Relaxed structures from a DFT study of these cases:
- the etch step (*Si)2(*SiH)SiH + F2(g) → (*Si)2SiHF + *SiHF (F2 breaking the Si-Si dimer bond) on Si(100)-(2×1), with one H on each dimer atom
- the etch step F2(g) → F (on a further Si and a further Si) + F (on the site's own Si), with the surface's Si-Si parted (the first reaction of F2 near the Si-Si dimer bond of (*Si)2(*SiH)SiH) on Si(100)-(2×1), with one H on each dimer atom

They can include metastable forms and reference structures, such as a clean host or a free molecule. Learned potentials proposed many of the starting structures, and made any amorphous part.

A slab (F2H24Si56), relaxed in r2SCAN+rVV10 with the first 32 atoms held:
82
Lattice="10.8715 0 0 0 10.8715 0 0 0 25" pbc="T T F"
H 0.806 0.806 6.005
H 6.239 0.804 6
H 1.912 1.912 6.005
H 7.35 1.914 6
H 3.524 3.524 6.005
H 8.957 3.522 6
H 4.63 4.63 6.005
H 10.068 4.632 6
H 0.804 6.239 6
H 6.242 6.242 6.005
H 7.348 7.348 6.005
H 1.914 7.35 6
H 3.522 8.957 6
H 8.959 8.959 6.005
H 4.632 10.068 6
H 10.066 10.066 6.005
Si 0 0 6.928
Si 5.436 0 6.928
Si 2.718 2.718 6.928
Si 8.154 2.718 6.928
Si 0 5.436 6.928
Si 5.436 5.436 6.928
Si 2.718 8.154 6.928
Si 8.154 8.154 6.928
Si 4.077 1.359 8.287
Si 9.513 1.359 8.287
Si 1.359 4.077 8.287
Si 6.795 4.077 8.287
Si 4.077 6.795 8.287
Si 9.513 6.795 8.287
Si 1.359 9.513 8.287
Si 6.795 9.513 8.287
Si 8.133 0.02 9.642
Si 5.462 2.691 9.642
Si 10.866 2.736 9.645
Si 8.158 5.42 9.643
Si 2.692 5.462 9.644
Si 0.022 8.13 9.642
Si 5.419 8.159 9.645
Si 2.733 10.866 9.644
Si 4.077 4.077 10.913
Si 9.513 9.512 10.918
Si 1.382 1.381 10.961
Si 9.514 4.08 11.042
Si 6.772 6.77 10.959
Si 4.074 9.512 11.043
Si 6.798 1.356 11.082
Si 1.356 6.799 11.085
Si 0.005 0.002 12.235
Si 8.15 8.148 12.235
Si 2.761 2.758 12.291
Si 5.398 5.392 12.291
Si 8.185 2.725 12.449
Si 5.43 10.841 12.45
Si 10.84 5.434 12.457
Si 2.72 8.184 12.458
Si 9.59 1.283 13.717
Si 4.022 1.389 13.729
Si 1.391 4.022 13.724
Si 6.765 4.131 13.728
Si 4.134 6.763 13.724
Si 9.435 6.874 13.728
Si 6.869 9.434 13.719
Si 1.279 9.59 13.729
Si 0.5 2.21 14.947
Si 5.944 7.651 14.949
Si 10.357 8.669 14.947
Si 8.659 10.365 14.928
Si 2.208 0.503 14.956
Si 5.598 2.556 15.024
Si 2.655 5.499 15.039
Si 7.651 5.945 14.956
H 6.599 1.556 15.493
F 1.601 6.552 15.674
H 3.31 4.843 16.193
H 0.12 2.582 16.341
H 5.57 8.03 16.343
H 8.29 10.735 16.325
H 2.577 0.128 16.351
F 4.97 3.189 16.363
H 8.025 5.574 16.351
H 10.687 8.342 16.361

A slab (F2H24Si56), relaxed in r2SCAN+rVV10 with the first 32 atoms held:
82
Lattice="10.8715 0 0 0 10.8715 0 0 0 25" pbc="T T F"
H 0.806 0.806 6.005
H 6.239 0.804 6
H 1.912 1.912 6.005
H 7.35 1.914 6
H 3.524 3.524 6.005
H 8.957 3.522 6
H 4.63 4.63 6.005
H 10.068 4.632 6
H 0.804 6.239 6
H 6.242 6.242 6.005
H 7.348 7.348 6.005
H 1.914 7.35 6
H 3.522 8.957 6
H 8.959 8.959 6.005
H 4.632 10.068 6
H 10.066 10.066 6.005
Si 0 0 6.928
Si 5.436 0 6.928
Si 2.718 2.718 6.928
Si 8.154 2.718 6.928
Si 0 5.436 6.928
Si 5.436 5.436 6.928
Si 2.718 8.154 6.928
Si 8.154 8.154 6.928
Si 4.077 1.359 8.287
Si 9.513 1.359 8.287
Si 1.359 4.077 8.287
Si 6.795 4.077 8.287
Si 4.077 6.795 8.287
Si 9.513 6.795 8.287
Si 1.359 9.513 8.287
Si 6.795 9.513 8.287
Si 8.133 0.021 9.642
Si 5.461 2.692 9.644
Si 10.867 2.735 9.644
Si 8.157 5.421 9.643
Si 2.692 5.461 9.644
Si 0.022 8.13 9.642
Si 5.42 8.159 9.643
Si 2.733 10.868 9.644
Si 4.077 4.077 10.916
Si 9.512 9.513 10.918
Si 1.384 1.385 10.963
Si 9.512 4.077 11.038
Si 6.768 6.768 10.961
Si 4.078 9.514 11.039
Si 6.798 1.356 11.083
Si 1.356 6.799 11.083
Si 0.005 0.005 12.234
Si 8.148 8.148 12.233
Si 2.759 2.761 12.299
Si 5.395 5.394 12.299
Si 8.186 2.725 12.451
Si 10.84 5.429 12.451
Si 2.725 8.185 12.452
Si 5.43 10.841 12.452
Si 9.593 1.283 13.72
Si 4.023 1.39 13.73
Si 1.39 4.023 13.733
Si 6.764 4.13 13.729
Si 4.132 6.764 13.733
Si 9.433 6.868 13.72
Si 6.87 9.431 13.722
Si 1.285 9.593 13.721
Si 10.361 8.664 14.932
Si 8.661 10.363 14.933
Si 2.21 0.502 14.958
Si 0.501 2.208 14.957
Si 5.603 2.551 15.025
Si 2.534 5.62 15.023
Si 7.652 5.943 14.957
Si 5.945 7.65 14.96
H 1.512 6.638 15.406
H 6.612 1.542 15.462
H 10.722 8.308 16.334
H 8.298 10.727 16.332
H 2.577 0.119 16.351
H 0.116 2.574 16.351
F 4.99 3.168 16.37
F 3.111 5.045 16.401
H 8.033 5.574 16.351
H 5.578 8.033 16.353
